Relaxed structures from a DFT study of these cases:
- an O vacancy near the interface of amorphous Al2O3 on amorphous InGaZn4O7
- an O vacancy with added F near the interface of amorphous Al2O3 on amorphous InGaZn4O7

They can include metastable forms and reference structures, such as a clean host or a free molecule. Learned potentials proposed many of the starting structures, and made any amorphous part.

A periodic cell (Al52FGa11In11O154Zn44, charge +1), relaxed in HSE06:
273
Lattice="11 0 0 0 11 0 0 0 25.5228" pbc="T T T"
Al 3.629 1.354 0.024
Zn 3.585 4.398 0.034
Zn 0.557 1.338 0.162
O 5.533 3.896 0.16
O 8.562 7.76 0.169
Al 10.694 4.592 0.333
Zn 2.248 6.973 0.352
Zn 10.52 7.91 0.4
Zn 5.097 8.642 0.369
Ga 6.654 0.502 0.493
O 7.009 9.733 0.573
In 7.573 5.828 0.655
O 3.209 8.841 0.767
Zn 8.624 2.306 1.397
O 3.003 5.613 1.418
O 6.021 7.203 1.419
O 3.965 1.873 1.682
O 10.434 1.554 1.809
O 7.771 3.988 2.048
O 6.882 1.363 2.099
O 10.869 4.479 2.116
O 0.875 7.598 2.076
In 7.747 8.45 2.106
In 5.725 3.193 2.25
Zn 4.469 6.518 2.363
Zn 1.371 5.697 2.556
O 8.682 6.595 2.559
Zn 2.365 8.892 2.594
Zn 10.687 10.894 2.766
Ga 3.056 0.957 3.015
O 9.53 9.348 2.955
O 1.67 10.681 3.024
Zn 0.336 2.787 3.138
O 4.875 4.87 3.296
Zn 10.476 7.663 3.49
In 8.936 4.814 3.623
O 3.792 7.902 3.606
O 6.958 9.565 3.644
O 4.4 -0.001 3.805
Zn 6.314 0.628 3.834
O 2.176 2.431 3.787
O 5.53 2.527 4.347
O 1.955 5.442 4.434
Zn 5.275 8.932 4.419
In 3.447 3.844 4.607
Ga 8.644 9.981 4.607
O 10.2 3.381 4.672
O 10.269 0.142 4.773
Zn 5.752 5.71 4.821
O 0.926 8.368 4.826
O 9.953 6.302 5.027
Zn 2.608 7.288 5.052
Zn 1.046 10.322 5.079
O 7.572 4.995 5.264
O 7.666 0.403 5.355
O 6.346 7.354 5.557
Zn 4.237 0.469 5.679
In 0.377 4.813 5.717
O 8.908 8.617 5.834
Zn 9.404 1.538 5.906
Ga 8.119 6.827 5.9
O 4.641 4.618 6.075
O 2.386 0.197 6.176
In 6.429 3.212 6.168
O 5.02 9.717 6.181
In 10.765 7.922 6.545
O 1.78 3.561 6.658
O 3.232 7.676 6.833
Zn 6.587 10.769 6.867
O 5.357 1.436 6.983
Zn 1.483 1.637 6.982
O 8.186 2.471 7.125
Zn 5.293 8.09 7.202
O 0.531 6.128 7.416
Zn 2.779 9.56 7.394
O 0.773 9.367 7.541
O 10.674 1.446 7.574
O 8.677 6.81 7.731
Zn 4.667 5.102 7.956
O 6.225 4.001 8.22
Zn 2.292 6.768 8.225
O 6.699 9.626 8.414
Zn 4.216 1.139 8.518
Ga 1.957 3.806 8.502
O 5.575 6.735 8.536
Zn 9.697 2.829 8.555
Zn 10.999 10.782 8.565
O 2.542 2.083 8.847
Zn 7.017 2.315 8.754
Zn 7.288 5.569 8.849
Zn 10.217 5.695 8.931
O 3.808 10.273 8.914
In 8.241 8.454 9.036
O 3.097 5.085 9.104
O 0.395 3.951 9.435
O 8.787 4.422 9.406
O 9.45 10.04 9.609
O 5.677 1.369 9.873
O 2.397 7.635 9.891
O 8.554 1.984 10.083
Zn 5.668 10.194 10.069
O 1.097 10.918 10.188
O 10.47 7.055 10.285
O 7.504 7.062 10.387
Zn 5.484 7.262 10.392
In 2.787 9.56 10.639
Ga 8.529 0.283 10.751
In 2.072 1.649 10.882
Ga 1.106 7.182 11.079
Ga 5.366 2.534 11.22
Ga 8.44 3.623 11.157
Zn 3.453 5.082 11.206
O 4.72 8.835 11.238
Zn 10.722 9.773 11.237
O 7.156 10.314 11.344
O 3.668 3.139 11.419
O 6.614 3.852 11.424
Zn 0.375 4.386 11.368
Zn 8.948 6.959 11.676
O 3.246 0.235 11.842
O 9.598 4.923 11.911
O 4.919 6.117 11.954
O 1.168 8.753 12.014
O 9.8 0.25 12.081
O 1.706 5.711 12.097
O 0.746 2.645 12.186
O 9.391 8.606 12.655
F 5.5 1.345 12.819
Zn 6.458 5.319 12.789
Ga 10.237 1.759 12.937
O 8.563 2.547 12.858
Zn 4.734 7.861 12.979
Zn 7.745 9.603 13.047
Al 4.013 0.451 13.351
O 7.944 6.299 13.612
Zn 0.02 8.606 13.677
Zn 9.72 5.532 13.78
O 3.001 7.561 13.877
Al 2.068 6.07 14.038
Zn 1.694 2.651 14.128
O 6.301 8.357 14.121
Zn 4.514 3.255 14.211
O 2.789 4.41 14.239
O 3.357 1.721 14.266
O 0.26 6.666 14.286
O 0.156 1.416 14.447
O 6.375 4.076 14.416
O 4.206 10.002 14.351
Ga 8.043 3.145 14.553
O 7.225 10.633 14.645
O 9.763 3.895 14.767
O 1.236 9.715 14.768
Al 2.835 8.948 14.945
Al 7.538 7.367 14.995
Al 5.783 9.798 15.275
Al 0.356 0.072 15.528
O 9.029 7.871 15.843
O 7.922 1.919 15.912
Al 8.116 0.204 16.01
O 4.372 5.709 16.008
O 1.89 6.039 15.985
O 9.729 10.472 15.959
Al 2.986 4.466 16.148
Al 5.939 4.83 16.121
Al 0.275 6.749 16.125
O 1.434 3.324 16.198
O 4.645 3.291 16.207
Al 10.703 3.864 16.242
O 6.815 6.419 16.266
O 5.351 0.198 16.575
O 3.17 8.451 16.585
O 6.339 8.917 16.718
O 10.223 5.523 16.807
O 0.976 0.597 16.993
O 7.499 4.195 16.97
O 0.367 8.269 17.042
Al 9.743 9.004 16.959
Al 4.885 1.811 17.149
O 9.903 2.905 17.383
Al 3.514 6.512 17.405
Al 1.625 2.063 17.517
Al 8.008 2.563 17.637
Al 8.61 5.407 17.642
O 7.743 0.001 17.76
Al 6.42 7.483 17.819
O 3.3 1.592 17.932
O 3.06 4.738 17.925
Al 1.943 8.698 17.852
Al 6.081 10.261 17.996
O 6.204 2.401 18.239
O 5.024 6.56 18.436
O 7.77 6.617 18.615
O 2.42 7.217 18.618
O 9.504 9.436 18.671
O 2.227 10.089 18.843
O 1.124 2.963 18.94
O 5.96 8.838 19.091
O 8.795 1.897 19.169
Al 10.217 3.079 19.187
O 9.144 4.569 19.184
Al 8.941 0.132 19.267
O 5.095 0.181 19.324
Al 3.332 0.403 19.257
Al 2.522 4.2 19.495
Al 5.747 3.121 19.765
O 3.95 3.118 20.116
O 6.447 4.715 20.089
O 1.144 5.303 20.077
Al 5.189 5.954 20.088
O 0.748 8.433 20.136
Al 10.019 8.514 20.073
Al 8.164 5.649 20.21
O 10.685 0.263 20.269
Al 2.033 6.971 20.334
Al 1.193 10.168 20.428
O 9.347 7.008 20.487
O 3.57 5.59 20.634
Al 5.037 8.659 20.585
O 7.751 10.792 20.572
O 2.453 0.451 20.8
Al 6.109 0.36 20.876
O 10.571 3.028 20.985
O 3.311 8.342 20.978
O 5.904 2.08 21.175
O 5.857 7.176 21.195
Al 0.595 4.38 21.443
Al 10.762 1.416 21.695
O 9.538 9.201 21.654
O 5.283 10.008 21.661
Al 4.245 2.646 21.866
O 2.207 3.765 22.053
O 8.369 5.579 22.057
O 1.837 6.645 22.138
Al 9.039 7.321 22.206
Al 8.407 10.485 22.238
O 0.953 10.097 22.36
O 9.24 1.127 22.527
Al 3.292 5.347 22.514
Al 2.359 0.331 22.591
Al 2.98 8.076 22.748
O 3.962 1.161 22.791
O 4.721 4.097 22.821
O 6.842 0.327 22.994
O 1.078 1.622 22.959
O 10.793 4.834 22.966
O 7.634 7.963 23.002
Al 5.98 7.231 23.086
O 4.216 6.838 23.159
O 10.444 7.511 23.287
O 7.568 3.392 23.396
Al 8.966 4.596 23.35
Al 10.626 9.326 23.373
Al 5.071 10.573 23.389
Al 7.901 1.669 23.539
O 3.26 9.853 23.484
Al 0.825 6.367 23.654
Al 1.655 3.278 23.78
O 8.972 9.954 23.902
Al 6.054 4.231 23.996
O 2.285 5.104 24.088
O 5.756 8.876 24.088
O 6.54 5.894 24.214
O 1.939 7.879 24.214
Al 7.704 8.899 24.555
O 3.024 2.748 24.763
Al 2.128 9.579 25.001
O 5.055 0.413 25.082
O 0.398 3.174 25.095
O 9.081 4.747 25.128
O 0.307 9.555 25.082
O 8.016 1.482 25.261
O 0.351 6.157 25.418
O 2.187 0.326 25.504

A periodic cell (Al52Ga11In11O155Zn44), relaxed in r2SCAN:
273
Lattice="11 0 0 0 11 0 0 0 25.5228" pbc="T T T"
Al 3.62 1.355 0.047
Zn 3.573 4.404 0.043
Zn 0.547 1.323 0.202
O 5.525 3.903 0.169
O 8.552 7.748 0.168
Al 10.68 4.577 0.35
Zn 2.239 6.973 0.377
Zn 10.508 7.902 0.424
Zn 5.081 8.635 0.378
Ga 6.645 0.502 0.51
O 7.003 9.732 0.581
In 7.55 5.809 0.661
O 3.202 8.841 0.788
Zn 8.612 2.306 1.425
O 2.983 5.601 1.436
O 6.001 7.195 1.429
O 3.947 1.875 1.705
O 10.412 1.548 1.829
O 6.87 1.365 2.119
O 7.745 3.982 2.061
O 10.841 4.469 2.14
O 0.862 7.598 2.071
In 7.734 8.446 2.119
In 5.686 3.19 2.277
Zn 4.452 6.513 2.382
Zn 1.345 5.696 2.573
O 8.69 6.595 2.563
Zn 2.344 8.895 2.625
Zn 10.702 10.886 2.8
Ga 3.031 0.944 3.041
O 9.521 9.352 2.958
O 1.654 10.675 3.018
Zn 0.319 2.769 3.159
O 4.849 4.869 3.324
Zn 10.461 7.66 3.498
In 8.924 4.809 3.636
O 3.776 7.9 3.612
O 6.935 9.569 3.657
Zn 6.302 0.609 3.837
O 2.144 2.425 3.793
O 4.394 10.97 3.791
O 5.468 2.498 4.381
O 1.93 5.454 4.437
Zn 5.234 8.956 4.431
Ga 8.63 9.998 4.612
O 10.175 3.352 4.696
In 3.404 3.834 4.671
O 10.259 0.149 4.788
Zn 5.713 5.746 4.832
O 0.9 8.35 4.812
O 9.931 6.294 5.038
Zn 2.586 7.289 5.06
Zn 0.991 10.294 5.221
O 7.54 5.004 5.266
O 7.649 0.429 5.35
O 6.329 7.379 5.564
Zn 4.287 0.552 5.66
In 0.355 4.811 5.737
O 8.89 8.628 5.828
Zn 9.409 1.576 5.895
Ga 8.1 6.839 5.912
O 2.436 0.246 6.123
O 4.638 4.647 6.096
In 6.436 3.231 6.179
O 5.005 9.759 6.193
O 1.826 3.582 6.621
In 10.741 7.923 6.573
O 3.245 7.716 6.813
Zn 6.603 10.799 6.887
O 5.381 1.46 7.019
Zn 1.513 1.645 6.968
O 8.185 2.468 7.14
Zn 5.33 8.145 7.232
O 0.551 6.145 7.426
O 0.78 9.501 7.37
Zn 2.856 9.615 7.354
O 10.694 1.493 7.541
O 8.702 6.828 7.729
Zn 4.678 5.114 7.976
O 6.241 4.025 8.219
Zn 2.336 6.78 8.198
O 6.689 9.6 8.389
Zn 9.697 2.85 8.534
Ga 1.986 3.815 8.488
O 5.579 6.755 8.532
Zn 0.024 10.83 8.539
Zn 4.243 1.182 8.565
O 2.534 2.072 8.784
Zn 6.989 2.335 8.797
Zn 7.29 5.58 8.878
Zn 10.231 5.698 8.934
O 3.821 10.302 8.915
O 3.098 5.121 9.089
In 8.257 8.467 9.081
O 0.412 3.96 9.409
O 8.801 4.436 9.385
O 9.485 10.072 9.568
O 2.359 7.691 9.837
O 5.693 1.356 9.922
O 8.575 1.995 10.059
Zn 5.667 10.216 10.065
O 1.096 10.933 10.164
O 10.445 7.101 10.254
O 7.5 7.041 10.394
Zn 5.481 7.263 10.391
Ga 8.541 0.296 10.727
In 2.797 9.582 10.657
In 2.092 1.667 10.866
Ga 1.098 7.192 11.045
Ga 8.428 3.637 11.143
Zn 3.481 5.057 11.204
O 4.733 8.842 11.227
Zn 10.735 9.78 11.223
O 3.641 3.141 11.276
Zn 0.401 4.382 11.346
O 7.208 10.238 11.282
Ga 5.378 2.452 11.388
O 6.602 3.88 11.358
Zn 8.941 6.947 11.693
O 3.216 0.241 11.882
O 9.624 4.925 11.877
O 4.914 6.128 11.947
O 1.173 8.752 12.008
O 9.797 0.241 12.075
O 1.715 5.721 12.059
O 0.738 2.651 12.182
O 9.41 8.607 12.636
O 8.549 2.54 12.812
Zn 6.446 5.293 12.771
Ga 10.228 1.764 12.919
O 5.385 1.607 13.023
Zn 4.749 7.873 12.973
Zn 7.766 9.605 13.028
Al 4.004 0.514 13.399
O 7.969 6.302 13.559
Zn 9.74 5.518 13.749
Zn 0.026 8.601 13.67
O 3.01 7.555 13.851
Al 2.094 6.05 13.997
Zn 1.674 2.662 14.101
O 6.323 8.342 14.098
Zn 4.572 3.013 14.184
O 2.816 4.383 14.196
O 0.279 6.646 14.264
O 4.231 9.979 14.316
O 6.437 4.124 14.418
O 0.094 1.44 14.461
O 3.158 1.565 14.471
Ga 8.028 3.127 14.506
O 7.26 10.605 14.63
O 9.748 3.888 14.738
O 1.239 9.705 14.755
Al 2.854 8.955 14.911
Al 7.57 7.355 14.957
Al 5.795 9.791 15.239
Al 0.377 0.081 15.504
O 9.054 7.873 15.809
O 7.911 1.917 15.888
Al 8.143 0.203 15.985
O 4.406 5.708 15.986
O 1.927 6.035 15.967
O 9.751 10.469 15.953
O 4.658 3.272 16.149
Al 3.028 4.439 16.089
Al 5.97 4.829 16.078
Al 0.3 6.727 16.104
O 1.427 3.334 16.181
Al 10.692 3.843 16.21
O 6.874 6.411 16.255
O 5.353 0.185 16.549
O 3.186 8.452 16.559
O 6.329 8.906 16.7
O 10.229 5.511 16.785
Al 9.765 8.996 16.939
O 0.964 0.581 17
O 7.484 4.186 17.001
O 0.383 8.248 17.032
Al 4.874 1.797 17.104
O 9.896 2.885 17.362
Al 3.518 6.497 17.369
Al 1.629 2.058 17.477
Al 7.996 2.549 17.619
Al 8.605 5.415 17.617
O 7.746 10.999 17.741
Al 6.43 7.477 17.801
Al 1.961 8.692 17.823
O 3.301 1.591 17.914
O 3.084 4.713 17.89
Al 6.078 10.25 17.968
O 6.186 2.372 18.22
O 5.029 6.557 18.419
O 7.777 6.621 18.617
O 2.432 7.209 18.602
O 9.507 9.424 18.659
O 2.229 10.075 18.835
O 1.127 2.949 18.918
O 5.976 8.835 19.086
Al 8.938 0.125 19.249
Al 3.323 0.403 19.239
O 8.785 1.895 19.167
Al 10.217 3.073 19.164
O 9.162 4.573 19.169
O 5.084 0.161 19.31
Al 2.518 4.184 19.454
Al 5.741 3.108 19.741
O 3.942 3.108 20.104
O 6.449 4.701 20.078
O 1.149 5.293 20.061
Al 5.193 5.946 20.07
O 0.748 8.418 20.14
Al 10.018 8.501 20.064
Al 8.172 5.636 20.199
O 10.686 0.253 20.267
Al 2.037 6.964 20.321
Al 1.196 10.155 20.419
O 9.365 6.988 20.49
O 3.573 5.589 20.626
Al 5.038 8.656 20.574
O 7.749 10.787 20.566
Al 6.1 0.348 20.845
O 2.454 0.444 20.796
O 10.572 3.024 20.971
O 3.309 8.343 20.977
O 5.901 2.068 21.16
O 5.856 7.168 21.188
Al 0.596 4.375 21.433
O 9.533 9.192 21.648
Al 10.755 1.415 21.687
O 5.289 10.002 21.661
Al 4.242 2.638 21.855
O 2.204 3.757 22.058
O 8.36 5.568 22.057
O 1.831 6.639 22.137
Al 9.036 7.312 22.205
Al 8.4 10.477 22.236
O 0.958 10.075 22.362
O 9.235 1.124 22.526
Al 3.291 5.341 22.509
Al 2.357 0.322 22.59
O 3.962 1.155 22.788
O 4.719 4.091 22.813
Al 2.97 8.074 22.75
O 6.841 0.316 23.018
O 1.073 1.613 22.957
O 10.791 4.82 22.966
O 7.629 7.962 22.998
Al 5.974 7.227 23.082
O 4.21 6.835 23.158
Al 8.962 4.582 23.349
O 10.44 7.501 23.295
O 7.557 3.38 23.396
Al 10.623 9.319 23.38
Al 5.072 10.575 23.392
O 3.259 9.848 23.494
Al 7.902 1.659 23.555
Al 0.823 6.359 23.664
Al 1.65 3.264 23.786
O 8.971 9.948 23.905
Al 6.044 4.223 23.996
O 2.281 5.097 24.093
O 5.75 8.87 24.099
O 6.533 5.889 24.208
O 1.938 7.868 24.229
Al 7.698 8.895 24.559
O 3.032 2.747 24.764
Al 2.123 9.574 25.018
O 5.046 0.414 25.094
O 0.398 3.159 25.115
O 9.071 4.729 25.132
O 0.3 9.547 25.094
O 8.019 1.48 25.282
O 0.339 6.142 25.429
O 2.178 0.326 25.511
